Relaxed structures: In0.75Ga0.25As/Al0.3125Ga0.6875Sb on In0.75Ga0.25As(001)

Each layer is strained to the substrate's lattice, and an alloy is one quasirandom cell.

A superlattice of the two layers (Al9As24Ga20In19Sb24), relaxed in r2SCAN:
96
Lattice="8.4527 0 0 0 8.4527 0 0 0 36.7302" pbc="T T T"
Ga 4.222 4.235 0.705
In 0.006 8.447 0.747
In 4.221 8.448 0.71
In 0.006 4.234 0.755
As 2.238 4.242 2.181
As 6.217 4.232 2.16
As 2.136 8.437 2.273
As 6.318 8.448 2.253
In 6.272 2.135 3.75
In 2.183 2.134 3.755
In 2.187 6.318 3.809
In 6.275 6.318 3.768
As 8.451 2.126 5.187
As 8.436 6.33 5.237
As 4.231 2.115 5.404
As 4.256 6.34 5.453
In 8.427 0.024 6.747
In 8.428 4.206 6.746
Ga 4.246 0.025 6.774
Ga 4.247 4.204 6.768
As 2.208 4.224 8.129
As 2.216 0.002 8.156
As 6.231 0.1 8.248
As 6.242 4.132 8.221
In 2.164 2.13 9.683
Ga 6.275 2.135 9.68
In 2.177 6.323 9.681
In 6.281 6.326 9.681
As 8.348 2.114 11.037
As 0.002 6.344 11.129
As 4.321 2.206 11.206
As 4.231 6.243 11.301
In 8.428 0.027 12.635
In 8.434 4.203 12.629
In 4.247 0.022 12.686
Ga 4.252 4.202 12.678
As 2.204 4.197 14.07
As 6.254 4.22 14.119
As 2.099 0.02 14.17
As 6.352 0.003 14.222
In 2.133 6.308 15.649
In 2.133 2.138 15.697
In 6.322 2.14 15.717
In 6.323 6.309 15.704
As 0.018 6.318 17.228
As 0.007 2.131 17.252
As 4.221 2.122 17.291
As 4.209 6.327 17.266
Al 0.009 8.444 18.542
Al 0.008 4.231 18.569
Ga 4.216 4.232 18.625
Al 4.219 8.445 18.581
Sb 6.349 4.233 20.146
Sb 6.35 8.442 20.127
Sb 2.104 8.451 20.15
Sb 2.103 4.225 20.169
Ga 2.111 2.107 21.712
Al 6.342 2.105 21.697
Ga 2.111 6.343 21.707
Ga 6.342 6.342 21.696
Sb 4.231 6.341 23.25
Sb 0.004 2.112 23.27
Sb 4.223 2.109 23.264
Sb 8.449 6.34 23.256
Ga 0 4.232 24.811
Ga 4.227 4.231 24.807
Ga 0 8.446 24.815
Ga 4.227 8.446 24.809
Sb 6.336 -0.001 26.367
Sb 2.113 4.233 26.358
Sb 6.34 4.226 26.366
Sb 2.117 8.446 26.36
Al 2.114 2.113 27.924
Ga 6.336 2.113 27.921
Ga 2.116 6.339 27.913
Ga 6.338 6.339 27.919
Sb 4.233 2.119 29.491
Sb 8.444 2.102 29.488
Sb 4.224 6.339 29.474
Sb 0.004 6.35 29.472
Ga 4.227 4.236 31.041
Al 8.45 4.232 31.035
Al -0.001 8.447 31.08
Al 4.23 8.449 31.057
Sb 2.118 4.227 32.6
Sb 6.334 4.233 32.599
Sb 6.324 8.442 32.65
Sb 2.132 0.001 32.651
Ga 2.137 2.136 34.188
Al 6.321 2.132 34.193
Ga 2.136 6.319 34.184
Ga 6.319 6.316 34.191
Sb 0.012 2.119 35.705
Sb 0.005 6.335 35.692
Sb 4.219 2.202 35.777
Sb 4.224 6.256 35.762
